Relaxed structures: Pnma LaYO3(100) on Fd-3m ZnGa2O4(110)

1 cell of LaYO3(100) on 1 of ZnGa2O4(110), with [001] along [1-10]; the film is strained by +0.3% and −1.9% in the plane and +0.7% along its normal. The learned potential PET-MAD placed the film on the substrate, for up to three pairs of terminations. DFT then relaxed up to 6 Å on each side of the interface, with the rest of the substrate held and the rest of the film rigid, and the same atoms of each slab alone.

The interface (28 Ga, 12 La, 92 O, 12 Y and 14 Zn atoms), relaxed in r2SCAN+rVV10:
158
Lattice="5.8848 0 0 0 8.3223 0 0 0 51.84" pbc="T T F"
O 2.953 4.869 6.681
O 2.944 1.288 7.062
Ga 2.947 3.179 7.105
Zn 2.944 6.181 8.075
O 1.551 2.928 8.431
O 4.336 2.924 8.437
O 1.428 7.407 8.386
O 4.459 7.407 8.386
Ga 1.605 0.915 8.464
Ga 4.281 0.913 8.466
Zn 0 3.943 8.689
O 0.002 0.962 9.57
Ga 0.002 7.223 9.643
O 2.943 1.165 9.835
Ga 2.942 3.124 9.917
O 2.942 5.07 9.947
O 0.001 5.299 9.959
Zn 0 2.032 11.281
O 1.576 3.222 11.318
O 4.307 3.221 11.318
Ga 1.485 5.237 11.299
Ga 4.399 5.237 11.298
O 1.31 7.183 11.283
O 4.574 7.184 11.284
Zn 2.942 8.228 11.357
O 2.942 5.106 12.628
O 0 5.296 12.628
Ga 2.942 3.121 12.762
Ga 0 7.282 12.762
O 0 0.945 12.896
O 2.942 1.135 12.896
Ga 1.471 1.04 14.233
Ga 4.414 1.04 14.233
O 1.605 3.026 14.233
O 4.279 3.026 14.233
Zn 0 4.161 14.233
Zn 2.942 6.242 14.233
O 1.337 7.377 14.233
O 4.548 7.377 14.233
O 0 0.945 15.57
O 2.942 1.135 15.57
Ga 2.942 3.121 15.705
Ga 0 7.282 15.705
O 2.942 5.106 15.839
O 0 5.296 15.839
Zn 2.942 0 17.176
Zn 0 2.081 17.176
O 1.605 3.216 17.176
O 4.279 3.216 17.176
Ga 1.471 5.202 17.176
Ga 4.414 5.202 17.176
O 1.337 7.187 17.176
O 4.548 7.187 17.176
O 2.942 5.106 18.513
O 0 5.296 18.513
Ga 2.942 3.121 18.647
Ga 0 7.282 18.647
O 0 0.945 18.781
O 2.942 1.135 18.781
Ga 1.471 1.04 20.118
Ga 4.414 1.04 20.118
O 1.605 3.026 20.118
O 4.279 3.026 20.118
Zn 0 4.161 20.118
Zn 2.942 6.242 20.118
O 1.337 7.377 20.118
O 4.548 7.377 20.118
O 0 0.945 21.455
O 2.942 1.135 21.455
Ga 2.942 3.121 21.589
Ga 0 7.282 21.589
O 2.942 5.106 21.724
O 0 5.296 21.724
O 1.594 3.211 23.035
O 4.295 3.213 23.021
Zn 0.001 2.06 23.073
Ga 1.463 5.204 23.057
Ga 4.421 5.206 23.052
O 1.323 7.182 23.08
O 4.556 7.181 23.064
Zn 2.941 8.311 23.061
Ga 2.953 3.061 24.424
O 2.942 5.066 24.355
O 0 5.284 24.427
O 2.924 1.163 24.643
Ga 5.881 7.277 24.61
O 5.874 1.009 24.73
Zn 2.981 6.437 25.738
O 4.29 3.05 25.94
Ga 4.393 0.982 26.028
Ga 1.415 1.059 26.04
O 1.576 3.049 26.003
O 1.341 7.431 25.981
O 4.568 7.42 25.965
Zn 5.881 4.276 26.108
Ga 2.964 3.59 27.101
O 2.862 0.92 27.262
O 2.795 5.399 27.395
O 5.827 1.176 27.608
O 0.02 4.74 28.027
La 1.067 7.123 28.424
O 3.2 3.13 28.884
Y 3.984 0.954 29.091
Y 4.053 5.259 29.203
La 0.852 2.962 29.409
O 4.846 7.273 29.506
O 2.113 0.482 30.152
O 2.244 5.883 30.326
O 5.143 1.614 30.898
O 5.165 4.524 30.96
O 1.821 3.078 31.697
La 3.888 7.255 31.847
Y 1.053 0.966 32.084
Y 1.069 5.186 32.089
La 4.077 3.081 32.456
O 0.254 7.246 32.535
O 2.855 0.426 33.307
O 2.85 5.754 33.313
O 5.796 1.591 33.988
O 5.794 4.585 33.987
O 3.2 3.088 34.801
La 1.132 7.249 34.864
Y 3.987 1.006 35.176
Y 3.985 5.17 35.177
La 0.954 3.088 35.49
O 4.772 7.25 35.553
O 2.174 0.427 36.364
O 2.179 5.753 36.369
O 5.118 1.588 37.045
O 5.119 4.588 37.046
O 1.829 3.088 37.859
La 3.897 7.249 37.922
Y 1.042 1.008 38.233
Y 1.044 5.168 38.236
La 4.075 3.088 38.547
O 0.258 7.25 38.611
O 2.855 0.426 39.421
O 2.85 5.754 39.427
O 5.796 1.591 40.102
O 5.794 4.585 40.102
La 1.127 7.249 40.94
O 3.241 3.089 40.992
Y 4.016 0.997 41.314
Y 4.014 5.179 41.316
La 0.92 3.088 41.645
O 4.781 7.249 41.726
O 2.118 0.483 42.403
O 2.118 5.689 42.405
O 5.242 1.607 43.127
O 5.241 4.572 43.132
O 1.686 3.086 44.076
La 4.058 7.248 44.185
Y 1.209 0.906 44.286
Y 1.211 5.268 44.29
La 3.935 3.087 44.526
O 0.365 7.248 44.739
O 3.22 0.87 45.163
O 3.22 5.301 45.168

The strained slab of Pnma LaYO3(100) alone (12 La, 36 O and 12 Y atoms), relaxed in r2SCAN+rVV10:
60
Lattice="5.8848 0 0 0 8.3223 0 0 0 30.24" pbc="T T F"
O 0.259 1.16 6.669
O 0.259 5.025 6.67
O 3.297 3.093 7.069
La 0.976 7.254 7.314
Y 4.135 1.119 7.526
Y 4.135 5.067 7.528
La 1.098 3.092 7.663
O 4.584 7.254 7.697
O 2.289 0.432 8.697
O 2.289 5.755 8.698
O 5.06 1.528 9.409
O 5.058 4.66 9.411
O 1.824 3.094 10.114
La 3.855 7.254 10.174
Y 1.062 1.024 10.514
Y 1.061 5.163 10.515
O 0.287 7.255 10.793
La 4.06 3.092 10.882
O 2.843 0.431 11.72
O 2.838 5.76 11.726
O 5.784 1.596 12.401
O 5.782 4.59 12.401
O 3.188 3.094 13.214
La 1.121 7.255 13.278
Y 3.975 1.012 13.589
Y 3.973 5.175 13.591
La 0.943 3.094 13.904
O 4.76 7.255 13.967
O 2.162 0.433 14.777
O 2.167 5.758 14.783
O 5.106 1.594 15.458
O 5.107 4.594 15.46
O 1.817 3.094 16.272
La 3.885 7.254 16.335
Y 1.031 1.013 16.647
Y 1.032 5.174 16.649
La 4.063 3.094 16.961
O 0.246 7.255 17.024
O 2.843 0.431 17.835
O 2.838 5.76 17.841
O 5.784 1.596 18.516
O 5.782 4.59 18.515
O 3.229 3.094 19.405
La 1.116 7.254 19.354
Y 4.004 1.002 19.727
Y 4.002 5.184 19.729
La 0.908 3.093 20.058
O 4.769 7.255 20.14
O 2.107 0.488 20.817
O 2.106 5.695 20.818
O 5.23 1.612 21.541
O 5.229 4.577 21.545
O 1.674 3.091 22.49
La 4.046 7.253 22.599
Y 1.198 0.911 22.7
Y 1.199 5.273 22.703
La 3.924 3.093 22.939
O 0.353 7.253 23.153
O 3.208 0.875 23.577
O 3.208 5.307 23.582
